Relaxed structures: Pm-3n Nb3Te(110) on F-43m InAs(110)

2 cells of Nb3Te(110) on 3 of InAs(110), with [1-10] along [1-1-2]; the film is strained by +0.4% and +0.4% in the plane and −0.1% along its normal. The learned potential PET-MAD placed the film on the substrate, for up to three pairs of terminations. DFT then relaxed up to 6 Å on each side of the interface, with the rest of the substrate held and the rest of the film rigid, and the same atoms of each slab alone.

The interface (33 As, 33 In, 48 Nb and 16 Te atoms), relaxed in r2SCAN+rVV10:
130
Lattice="4.3047 6.0877 0 -8.6093 6.0877 0 0 0 50.4" pbc="T T F"
As -2.147 1.722 6.78
As -6.452 7.81 6.78
As -2.147 7.81 6.78
In 0.003 0.433 7.513
In -4.302 6.521 7.513
In 0.003 6.521 7.513
In -2.143 3.034 9.092
In -6.447 9.122 9.092
In -2.143 9.122 9.092
As -4.296 4.554 9.214
As 0.009 4.554 9.214
As -4.296 10.642 9.214
As -2.148 1.553 11.307
As -6.453 7.641 11.307
As -2.148 7.641 11.307
In 0.003 0.021 11.367
In -4.301 6.109 11.367
In 0.003 6.109 11.367
In -2.152 3.044 13.484
In 2.152 3.044 13.484
As -4.305 4.566 13.484
As 0 4.566 13.484
In -2.152 9.132 13.484
As -4.305 10.653 13.484
In 0 0 15.636
As -2.152 1.522 15.636
In -4.305 6.088 15.636
In 0 6.088 15.636
As -6.457 7.61 15.636
As -2.152 7.61 15.636
In -2.152 3.044 17.788
In 2.152 3.044 17.788
As -4.305 4.566 17.788
As 0 4.566 17.788
In -2.152 9.132 17.788
As -4.305 10.653 17.788
In 0 0 19.941
As -2.152 1.522 19.941
In -4.305 6.088 19.941
In 0 6.088 19.941
As -6.457 7.61 19.941
As -2.152 7.61 19.941
In -2.152 3.044 22.093
In 2.152 3.044 22.093
As -4.305 4.566 22.093
As 0 4.566 22.093
In -2.152 9.132 22.093
As -4.305 10.653 22.093
In -4.4 6.202 24.135
As -2.125 7.471 24.074
As -6.56 7.64 24.158
In 4.214 6.06 24.345
In 0.041 5.951 24.367
As 2.083 7.624 24.369
In -2.088 9.365 25.82
As -4.27 4.778 26.341
In -6.331 9.11 26.333
As -0.055 4.304 26.51
As -4.194 10.704 26.628
In -2.361 2.804 26.784
As -0.9 7.775 27.711
In -6.414 6.695 27.802
In -0.79 5.38 28.831
In -5.072 4.235 28.904
As -0.864 1.046 29.221
As -4.974 8.696 29.303
Nb 0.982 8.008 29.631
Nb -3.593 11.066 29.625
Nb 1.954 4.703 29.783
Nb -2.477 7.784 29.752
Nb -0.795 3.293 30.84
Nb -2.947 4.863 30.842
Nb -5.107 6.44 30.822
Nb -7.267 7.936 30.758
Nb -0.23 6.42 31.527
Nb -1.385 9.406 31.583
Nb 2.918 6.307 31.678
Nb -4.533 9.532 31.721
Te -2.996 2.546 32.544
Te 1.335 4.109 32.584
Te -7.267 5.645 32.551
Te -2.936 7.173 32.569
Nb -0.285 1.842 33.494
Nb -4.569 4.863 33.477
Nb -1.357 4.872 33.469
Nb -5.658 7.907 33.501
Nb 1.335 6.39 34.436
Nb -0.814 7.92 34.423
Nb -2.967 9.442 34.427
Nb -5.125 10.962 34.45
Nb -2.43 3.347 35.348
Nb 0.797 3.35 35.349
Nb -6.735 6.391 35.348
Nb -3.508 6.393 35.349
Te -0.817 1.065 36.276
Te -5.121 4.109 36.276
Te -0.818 5.631 36.275
Te -5.122 8.674 36.275
Nb 1.875 4.87 37.203
Nb -2.43 7.914 37.203
Nb 0.796 7.914 37.202
Nb -3.509 10.957 37.202
Nb -0.817 3.348 38.13
Nb -2.969 4.87 38.132
Nb -5.122 6.391 38.13
Nb -7.274 7.913 38.132
Nb -0.277 6.392 39.069
Nb 2.948 6.392 39.071
Nb -4.582 9.436 39.069
Nb -1.356 9.435 39.071
Te -2.97 2.588 39.965
Te 1.336 4.11 39.965
Te -7.275 5.631 39.965
Te -2.968 7.154 39.965
Nb -0.25 1.87 40.927
Nb -1.384 4.833 40.925
Nb -4.555 4.914 40.927
Nb -5.689 7.877 40.925
Nb 1.338 6.391 41.762
Nb -0.815 7.913 41.765
Nb -2.966 9.435 41.762
Nb -5.12 10.957 41.765
Nb -2.482 3.277 42.704
Nb 0.852 3.425 42.704
Nb -6.786 6.321 42.704
Nb -3.453 6.469 42.704
Te -0.821 1.058 43.669
Te -5.126 4.101 43.669
Te -0.813 5.636 43.674
Te -5.117 8.68 43.674

The strained slab of Pm-3n Nb3Te(110) alone (48 Nb and 16 Te atoms), relaxed in r2SCAN+rVV10:
64
Lattice="4.3047 6.0877 0 -8.6093 6.0877 0 0 0 26.88" pbc="T T F"
Nb 1.708 4.7 6.584
Nb -2.597 7.744 6.584
Nb 0.902 8.126 6.583
Nb -3.403 11.17 6.583
Nb 1.306 1.845 7.469
Nb -0.846 3.368 7.469
Nb -2.999 4.889 7.469
Nb -5.15 6.411 7.469
Nb 2.881 6.357 8.089
Nb -0.269 6.467 8.089
Nb -1.423 9.401 8.089
Nb -4.574 9.511 8.089
Te -3.004 2.599 9.262
Te 1.312 4.137 9.262
Te -7.309 5.643 9.262
Te -2.993 7.181 9.262
Nb -0.322 1.826 10.083
Nb -4.627 4.87 10.083
Nb -1.37 4.91 10.082
Nb -5.675 7.954 10.082
Nb 3.458 4.889 11.056
Nb 1.306 6.412 11.056
Nb -0.846 7.933 11.056
Nb -2.998 9.456 11.056
Nb -2.46 3.367 11.98
Nb 0.767 3.369 11.981
Nb -6.764 6.41 11.98
Nb -3.537 6.413 11.981
Te -0.846 1.084 12.908
Te -5.151 4.128 12.908
Te -0.847 5.65 12.907
Te -5.152 8.694 12.907
Nb 1.845 4.89 13.836
Nb -2.459 7.934 13.836
Nb 0.767 7.933 13.834
Nb -3.538 10.976 13.834
Nb -0.846 3.367 14.762
Nb -2.998 4.889 14.764
Nb -5.151 6.41 14.762
Nb -7.303 7.933 14.764
Nb -0.306 6.411 15.702
Nb 2.919 6.411 15.703
Nb -4.611 9.455 15.702
Nb -1.386 9.455 15.703
Te -2.999 2.607 16.597
Te 1.307 4.129 16.597
Te -7.304 5.651 16.597
Te -2.998 7.173 16.597
Nb -0.28 1.889 17.559
Nb -4.584 4.933 17.559
Nb -1.413 4.853 17.557
Nb -5.718 7.896 17.557
Nb 1.309 6.41 18.394
Nb -0.844 7.932 18.397
Nb -2.996 9.454 18.394
Nb -5.149 10.976 18.397
Nb -2.511 3.296 19.336
Nb 0.822 3.445 19.336
Nb -6.816 6.34 19.336
Nb -3.482 6.488 19.336
Te -0.851 1.077 20.301
Te -5.155 4.121 20.301
Te -0.842 5.655 20.306
Te -5.147 8.699 20.306

The interface (33 As, 33 In, 48 Nb and 16 Te atoms), relaxed in r2SCAN+rVV10:
130
Lattice="4.3047 6.0877 0 -8.6093 6.0877 0 0 0 51.2" pbc="T T F"
As -2.147 1.722 6.57
As -6.452 7.81 6.57
As -2.147 7.81 6.57
In 0.003 0.433 7.302
In -4.302 6.521 7.302
In 0.003 6.521 7.302
In -2.143 3.034 8.881
In -6.447 9.122 8.881
In -2.143 9.122 8.881
As -4.296 4.554 9.004
As 0.009 4.554 9.004
As -4.296 10.642 9.004
As -2.148 1.553 11.097
As -6.453 7.641 11.097
As -2.148 7.641 11.097
In 0.003 0.021 11.156
In -4.301 6.109 11.156
In 0.003 6.109 11.156
In -2.152 3.044 13.273
In 2.152 3.044 13.273
As -4.305 4.566 13.273
As 0 4.566 13.273
In -2.152 9.132 13.273
As -4.305 10.653 13.273
In 0 0 15.425
As -2.152 1.522 15.425
In -4.305 6.088 15.425
In 0 6.088 15.425
As -6.457 7.61 15.425
As -2.152 7.61 15.425
In -2.152 3.044 17.578
In 2.152 3.044 17.578
As -4.305 4.566 17.578
As 0 4.566 17.578
In -2.152 9.132 17.578
As -4.305 10.653 17.578
In 0 0 19.73
As -2.152 1.522 19.73
In -4.305 6.088 19.73
In 0 6.088 19.73
As -6.457 7.61 19.73
As -2.152 7.61 19.73
In -2.152 3.044 21.882
In 2.152 3.044 21.882
As -4.305 4.566 21.882
As 0 4.566 21.882
In -2.152 9.132 21.882
As -4.305 10.653 21.882
In -0.064 6.214 23.933
As -2.161 1.531 23.995
In -8.592 6.108 23.993
As -6.384 7.56 23.997
As -2.269 7.636 24.088
In -4.302 5.89 24.211
As -0.061 4.508 25.924
In -6.336 9.284 25.969
In -2.278 3.019 26.185
In -2.157 9.235 26.226
As -4.296 10.887 26.26
As -4.316 4.637 26.603
In -0.646 1.069 27.598
In 0.338 5.774 28.118
As -6.774 8.084 28.286
As -2.656 7.595 28.472
In -4.903 6.677 29.558
Te -0.085 8.748 29.904
Te -4.696 11.374 29.963
As -0.49 3.963 30.201
Nb -2.058 6.153 30.585
Nb -2.892 9.232 30.63
Nb 2.007 3.029 30.659
Nb 1.285 6.334 30.682
Nb -0.394 1.671 31.747
Nb -2.485 3.243 31.837
Nb -4.668 4.779 31.787
Nb -6.887 6.228 31.761
Nb -4.173 7.8 32.433
Nb -0.95 7.723 32.477
Nb 3.294 4.663 32.626
Nb 0.204 4.788 32.621
Te -2.517 5.556 33.51
Te 1.759 7.014 33.54
Te -6.865 8.519 33.535
Te -2.563 10.006 33.474
Nb -4.18 3.21 34.425
Nb -0.94 3.216 34.445
Nb -8.466 6.218 34.441
Nb -5.233 6.246 34.414
Nb 1.759 4.725 35.394
Nb -0.39 6.257 35.378
Nb -2.551 7.779 35.365
Nb -4.699 9.296 35.373
Nb -2.008 1.689 36.292
Nb -6.313 4.733 36.292
Nb -3.086 4.736 36.293
Nb -7.39 7.779 36.293
Te -0.395 3.973 37.219
Te -4.7 7.016 37.219
Te -0.394 8.539 37.22
Te -4.699 11.582 37.22
Nb -2.008 6.256 38.148
Nb 1.219 6.256 38.146
Nb -6.312 9.3 38.148
Nb -3.086 9.3 38.146
Nb -0.395 1.69 39.074
Nb -2.547 3.212 39.076
Nb -4.699 4.733 39.074
Nb -6.851 6.256 39.076
Nb 0.144 4.732 40.012
Nb -4.161 7.776 40.012
Nb -0.925 7.789 40.032
Nb -5.23 10.833 40.032
Te -2.552 5.487 40.891
Te 1.76 7.018 40.877
Te -6.857 8.53 40.891
Te -2.545 10.062 40.877
Nb -0.965 3.17 41.887
Nb -5.27 6.214 41.887
Nb -4.134 3.249 41.987
Nb -8.438 6.293 41.987
Nb 1.762 4.741 42.677
Nb -0.385 6.258 42.677
Nb -2.543 7.785 42.677
Nb -4.69 9.302 42.677
Nb -2.052 1.644 43.564
Nb -6.357 4.688 43.564
Nb -2.97 4.912 43.643
Nb -7.274 7.955 43.643
Te -0.398 3.98 44.645
Te -4.703 7.024 44.645

The strained slab of Pm-3n Nb3Te(110) alone (48 Nb and 16 Te atoms), relaxed in r2SCAN+rVV10:
64
Lattice="4.3047 6.0877 0 -8.6093 6.0877 0 0 0 28" pbc="T T F"
Te 3.871 5.479 6.596
Te -0.434 8.522 6.595
Nb 2.214 3.148 7.635
Nb -2.09 6.191 7.635
Nb 1.337 6.461 7.586
Nb -2.967 9.505 7.586
Nb -0.415 1.683 8.533
Nb -2.579 3.215 8.535
Nb -4.72 4.727 8.533
Nb -6.883 6.258 8.536
Nb 0.144 4.77 9.204
Nb -4.161 7.814 9.204
Nb 3.31 4.681 9.35
Nb -0.995 7.725 9.35
Te 1.733 2.453 10.312
Te -2.572 5.497 10.312
Te 1.722 7.002 10.326
Te -2.582 10.046 10.326
Nb 0.114 0.163 11.208
Nb -4.19 3.207 11.208
Nb -0.952 3.221 11.168
Nb -5.256 6.265 11.168
Nb 1.737 4.735 12.146
Nb -0.422 6.26 12.146
Nb -2.568 7.779 12.146
Nb -4.726 9.303 12.146
Nb -2.027 1.698 13.071
Nb 1.2 1.7 13.072
Nb -6.332 4.742 13.071
Nb -3.105 4.744 13.072
Te -0.414 3.981 13.998
Te 3.891 5.503 13.999
Te -4.719 7.025 13.998
Te -0.413 8.547 13.999
Nb 2.278 3.221 14.927
Nb -2.027 6.265 14.927
Nb 1.199 6.264 14.925
Nb -3.105 9.308 14.925
Nb -0.414 1.698 15.853
Nb -2.566 3.22 15.855
Nb -4.718 4.742 15.853
Nb -6.87 6.264 15.855
Nb 0.125 4.74 16.791
Nb 3.36 4.754 16.811
Nb -4.18 7.784 16.791
Nb -0.944 7.798 16.811
Te 1.733 2.451 17.67
Te -2.571 5.495 17.67
Te 1.741 7.026 17.656
Te -2.564 10.07 17.656
Nb -0.984 3.178 18.666
Nb -5.289 6.222 18.666
Nb 0.152 0.214 18.766
Nb -4.153 3.258 18.766
Nb 1.743 4.75 19.456
Nb -0.404 6.267 19.456
Nb -2.562 7.793 19.456
Nb -4.709 9.31 19.456
Nb -2.071 1.653 20.343
Nb -6.376 4.696 20.343
Nb 1.316 1.876 20.422
Nb -2.989 4.92 20.422
Te -0.417 3.989 21.424
Te -4.722 7.032 21.424
